Relaxed structures: Fddd TiGe2(111) on Fm-3m Cu(100)

2 cells of TiGe2(111) on 8 of Cu(100), with [10-1] along [011]; the film is strained by +4.9% and +0.2% in the plane and −0.6% along its normal. The learned potential PET-MAD placed the film on the substrate, for up to three pairs of terminations. DFT then relaxed up to 6 Å on each side of the interface, with the rest of the substrate held and the rest of the film rigid, and the same atoms of each slab alone.

The interface (56 Cu, 24 Ge and 12 Ti atoms), relaxed in r2SCAN+rVV10:
92
Lattice="-5.0479 0 0 -2.5239 -10.0957 0 0 0 35.84" pbc="T T F"
Cu -5.048 -7.573 6.526
Cu -2.524 -7.573 6.526
Cu -5.048 -5.049 6.526
Cu -2.524 -5.049 6.526
Cu -5.048 -2.525 6.526
Cu -2.524 -2.525 6.526
Cu -2.524 -0.001 6.526
Cu 0 -0.001 6.526
Cu -6.311 -8.835 8.244
Cu -3.787 -8.835 8.244
Cu -6.311 -6.311 8.244
Cu -3.787 -6.311 8.244
Cu -3.787 -3.787 8.244
Cu -1.263 -3.787 8.244
Cu -3.787 -1.263 8.244
Cu -1.263 -1.263 8.244
Cu -5.047 -7.571 10.022
Cu -2.523 -7.571 10.022
Cu -5.047 -5.047 10.022
Cu -2.523 -5.047 10.022
Cu -5.047 -2.523 10.022
Cu -2.523 -2.523 10.022
Cu -2.523 0.001 10.022
Cu 0.001 0.001 10.022
Cu -6.31 -8.834 11.776
Cu -3.786 -8.834 11.776
Cu -6.31 -6.31 11.776
Cu -3.786 -6.31 11.776
Cu -3.786 -3.786 11.776
Cu -1.262 -3.786 11.776
Cu -3.786 -1.262 11.776
Cu -1.262 -1.262 11.776
Cu -5.024 -7.603 13.546
Cu -2.479 -7.593 13.548
Cu -5.075 -5.044 13.549
Cu -2.525 -5.043 13.563
Cu -5.103 -2.525 13.565
Cu -2.568 -2.54 13.574
Cu -2.52 -0.007 13.563
Cu -0.005 -0.004 13.562
Cu -3.761 -6.332 15.215
Cu -3.858 -1.272 15.317
Cu -6.221 -8.852 15.385
Cu -3.688 -8.84 15.371
Cu -6.254 -6.369 15.36
Cu -3.899 -3.787 15.369
Cu -1.357 -3.806 15.386
Cu -1.356 -1.271 15.364
Cu -2.679 -5.274 17.013
Cu -5.026 -0.142 17.106
Cu -5.094 -10.024 17.247
Cu -4.587 -7.433 17.172
Cu -5.086 -5.052 17.189
Cu -5.315 -2.568 17.246
Cu -2.802 -2.411 17.158
Cu -2.011 -7.672 17.402
Ge -1.789 -3.94 18.643
Ge -3.583 -8.909 18.75
Ge -4.108 -1.488 19.123
Ge -5.643 -6.532 19.202
Ti -1.612 -1.255 19.599
Ti -3.105 -6.186 19.661
Ti -6.807 -9.178 20.651
Ti -5.507 -4.126 20.775
Ge -3.055 -3.441 20.868
Ge -4.374 -8.365 21.033
Ge -0.413 -1.494 21.841
Ge -1.764 -6.52 21.887
Ge -4.263 -5.852 22.245
Ge -2.952 -0.771 22.188
Ge -1.81 -3.809 23.142
Ge -3.042 -8.904 23.155
Ti -5.588 -8.233 23.503
Ti -4.329 -3.199 23.497
Ti -3.042 -6.282 24.485
Ti -1.78 -1.234 24.485
Ge -5.599 -5.597 24.744
Ge -4.337 -0.549 24.744
Ge -4.333 -8.672 25.769
Ge -3.071 -3.624 25.769
Ge -6.857 -7.945 26.117
Ge -5.595 -2.897 26.117
Ge -4.291 -6.004 26.876
Ge -3.029 -0.956 26.876
Ti -1.797 -5.292 27.392
Ti -0.535 -0.244 27.392
Ti -5.513 -8.327 28.291
Ti -4.252 -3.279 28.291
Ge -2.958 -7.823 28.711
Ge -1.696 -2.775 28.711
Ge -4.67 -5.776 29.293
Ge -3.409 -0.728 29.293

The strained slab of Fddd TiGe2(111) alone (24 Ge and 12 Ti atoms), relaxed in r2SCAN+rVV10:
36
Lattice="-5.0479 0 0 -2.5239 -10.0957 0 0 0 24" pbc="T T F"
Ge -4.298 -9.143 6.685
Ge -3.037 -4.095 6.685
Ge -5.951 -7.112 7.23
Ge -4.689 -2.064 7.23
Ti -3.37 -6.608 7.707
Ti -2.108 -1.56 7.707
Ti -7.04 -9.632 8.605
Ti -5.778 -4.584 8.605
Ge -4.552 -8.915 9.104
Ge -3.29 -3.868 9.104
Ge -1.94 -6.97 9.85
Ge -0.678 -1.922 9.85
Ge -4.483 -6.293 10.204
Ge -3.221 -1.245 10.204
Ge -3.225 -9.321 11.218
Ge -1.963 -4.273 11.218
Ti -5.782 -8.639 11.502
Ti -4.52 -3.591 11.502
Ti -3.26 -6.711 12.508
Ti -1.998 -1.663 12.508
Ge -5.817 -6.026 12.768
Ge -4.555 -0.979 12.768
Ge -4.551 -9.101 13.793
Ge -3.29 -4.053 13.793
Ge -7.075 -8.374 14.141
Ge -5.813 -3.326 14.141
Ge -4.509 -6.434 14.9
Ge -3.247 -1.386 14.9
Ti -2.014 -5.721 15.416
Ti -0.753 -0.673 15.416
Ti -5.731 -8.756 16.315
Ti -4.47 -3.708 16.315
Ge -3.176 -8.252 16.735
Ge -1.914 -3.204 16.735
Ge -4.888 -6.205 17.316
Ge -3.627 -1.158 17.316
